Relaxed surfaces of CYSLa (R3m)

Miller indices refer to the conventional cell with roughly a = 3.8 Å, c = 19.8 Å. A slab's termination, or an adsorbate's site, needn't be the most stable one. Unless it was free, the lattice is the bulk crystal's, which may come from another functional.

A (10-14) slab (6 C, 6 La, 6 S and 6 Y atoms), relaxed in r2SCAN with the first 8 atoms held:
24
Lattice="3.8501 0 0 0 7.9826 0 0 0 29.7641" pbc="T T F"
Y 0 0.077 13.359
S 1.925 6.009 13.395
C 1.925 1.852 13.507
La 0 3.655 13.636
Y 1.925 1.934 16.128
S 0 7.866 16.165
C 0 3.709 16.276
La 1.925 5.512 16.405
S 1.925 2.302 7.79
Y 0 4.384 8.04
La 0 7.844 8.039
C 1.925 6.059 8.227
Y 1.925 6.213 10.605
C 0 0.009 10.709
S 0 4.126 10.698
La 1.925 1.775 10.805
Y 0 3.802 18.933
S 1.925 1.748 19.022
C 1.925 5.525 19.089
La 0 7.411 19.103
Y 1.925 5.688 21.507
C 0 7.553 21.575
S 0 3.67 21.845
La 1.925 1.233 21.917

A (11-20) slab (7 C, 7 La, 7 S and 7 Y atoms), relaxed in r2SCAN:
28
Lattice="6.6686 0 0 2.2229 6.63 0 0 0 27.1904" pbc="T T F"
S 4.644 3.735 7.615
La 1.894 1.107 7.708
Y 6.792 5.278 8.111
C 8.831 6.621 8.293
C 3.251 0.046 9.542
La 5.41 1.63 9.583
S 1.196 3.379 9.642
Y 3.338 5.192 9.751
La 2.179 1.389 11.633
S 4.495 3.518 11.688
Y 6.743 5.275 11.762
C 2.27 6.591 11.78
La 5.586 1.453 13.595
S 7.83 3.471 13.595
Y 3.337 5.249 13.595
C 5.651 6.562 13.595
Y 6.743 5.275 15.429
C 2.27 6.591 15.41
S 4.495 3.518 15.503
La 2.179 1.389 15.557
Y 3.338 5.192 17.439
S 1.196 3.379 17.549
C 3.251 0.046 17.649
La 5.41 1.63 17.607
C 8.831 6.621 18.897
Y 6.792 5.278 19.079
La 1.894 1.107 19.483
S 4.644 3.735 19.576

A (10-17) slab (14 C, 14 La, 14 S and 14 Y atoms), relaxed in r2SCAN with the first 26 atoms held:
56
Lattice="7.7003 0 0 -1.9251 10.2219 0 0 0 30.7788" pbc="T T F"
S 1.925 1.43 12.145
S 5.775 1.43 12.145
La 1.925 9.45 13.015
La 5.775 9.45 13.015
C 0 7.68 13.379
C 3.85 7.68 13.379
Y 1.925 5.931 13.717
Y 5.775 5.931 13.717
S 0 3.968 14.308
S 3.85 3.968 14.308
La 1.925 1.766 15.178
La 5.775 1.766 15.178
C -1.925 10.218 15.542
C 1.925 10.218 15.542
Y 0 8.469 15.88
Y 3.85 8.469 15.88
S 1.925 6.506 16.471
S 5.775 6.506 16.471
La 0 4.304 17.34
La 3.85 4.304 17.34
C 1.925 2.534 17.704
C 5.775 2.534 17.704
Y 0 0.785 18.043
Y 3.85 0.785 18.043
S 0 9.043 18.633
S 3.85 9.043 18.633
S 0 6.126 7.892
La 1.871 4.178 8.633
La 5.83 4.183 8.64
C 3.843 2.536 9.325
C 0.004 2.636 9.287
Y 1.954 0.911 9.566
Y 5.75 0.918 9.571
S 1.949 9.149 9.966
S 5.753 9.174 9.972
La -0.002 6.931 10.642
La 3.852 6.926 10.844
C 1.947 5.165 11.196
C 5.753 5.158 11.184
Y 3.849 3.426 11.547
Y 0.001 3.445 11.563
La 1.923 6.862 19.332
La 5.776 6.831 19.424
C -0.028 5.04 19.921
C 3.876 5.04 19.925
Y 5.775 3.259 20.085
Y 1.926 3.332 20.348
S -0.024 1.354 20.859
S 3.876 1.359 20.863
La -0.007 9.41 21.582
La 3.856 9.399 21.575
C 1.923 7.655 21.678
C 5.786 7.678 21.775
Y 0.128 5.999 22.153
Y 3.718 5.994 22.152
S 1.923 4.234 22.995

A (10-11) slab (10 C, 10 La, 10 S and 10 Y atoms), relaxed in r2SCAN with the first 18 atoms held:
40
Lattice="6.9928 0 0 2.1199 7.4028 0 0 0 32.0822" pbc="T T F"
C 1.054 1.701 12.786
C 2.114 5.402 12.786
La 3.112 3.114 13.646
La 4.172 6.815 13.646
S 4.74 0.645 14.397
S 5.8 4.346 14.397
Y 7.081 1.977 15.208
Y 8.141 5.679 15.208
C 2.114 3.4 16.074
C 3.174 7.101 16.074
La 3.112 1.111 16.935
La 4.172 4.813 16.935
S 5.8 2.344 17.685
S 6.86 6.045 17.685
Y 1.148 3.676 18.497
Y 2.208 7.378 18.497
C 2.114 1.397 19.363
C 3.174 5.098 19.363
S 5.008 4.565 7.803
Y 6.14 2.395 8.902
Y 7.122 5.805 8.878
C 6.794 0.061 9.671
C 7.902 3.741 9.75
La 3.164 5.11 10.082
La 1.982 1.423 10.371
S 4.648 2.664 11.1
S 5.72 6.37 11.092
Y 6.011 0.24 11.929
Y 7.125 4.007 12.002
La 4.195 2.763 20.163
La 5.3 6.537 20.205
S 5.793 0.308 21.112
S 6.898 4.065 21.096
Y 2.348 5.361 21.635
Y 1.11 1.633 21.959
C 3.396 3.053 22.528
C 4.356 6.739 22.469
La 4.086 0.942 23.528
La 5.157 4.46 23.468
S 6.599 2.094 24.256
